Relaxed crystal structures

LiPmF4 (I41/a), relaxed in r2SCAN:
{"group": "I4_1/a", "origin": 2, "cell": {"a": 5.241, "c": 11.152}, "sites": [["Li", "4a", 0, 0.25, 0.125], ["Pm", "4b", 0, 0.25, 0.625], ["F", "16f", 0.1567, 0.0269, 0.7949]]}

LiLuF4 (I41/a), relaxed in PBEsol:
{"group": "I4_1/a", "origin": 2, "cell": {"a": 5.12, "c": 10.48}, "sites": [["Li", "4a", 0, 0.25, 0.125], ["Lu", "4b", 0, 0.25, 0.625], ["F", "16f", 0.1676, 0.034, 0.7941]]}

LiBiF4 (I41/a), relaxed in r2SCAN:
{"group": "I4_1/a", "origin": 2, "cell": {"a": 5.264, "c": 11.241}, "sites": [["Li", "4a", 0, 0.25, 0.125], ["Bi", "4b", 0, 0.25, 0.625], ["F", "16f", 0.1577, 0.0241, 0.795]]}

LiYbF4 (I41/a), relaxed in r2SCAN:
{"group": "I4_1/a", "origin": 2, "cell": {"a": 5.124, "c": 10.577}, "sites": [["Li", "4a", 0, 0.25, 0.125], ["Yb", "4b", 0, 0.25, 0.625], ["F", "16f", 0.1689, 0.0299, 0.7921]]}

LiPb2F5 (I41/a), relaxed in r2SCAN:
{"group": "I4_1/a", "origin": 2, "cell": {"a": 6.324, "c": 11.292}, "sites": [["Li", "4a", 0, 0.25, 0.125], ["Pb", "8e", 0, 0.25, 0.3981], ["F", "4b", 0, 0.25, 0.625], ["F", "16f", 0.1744, 0.9257, 0.7895]]}

LiYb2F5 (I41/a), relaxed in r2SCAN:
{"group": "I4_1/a", "origin": 2, "cell": {"a": 5.978, "c": 10.666}, "sites": [["Li", "4a", 0, 0.25, 0.125], ["Yb", "8e", 0, 0.25, 0.3975], ["F", "4b", 0, 0.25, 0.625], ["F", "16f", 0.1836, 0.9343, 0.7871]]}
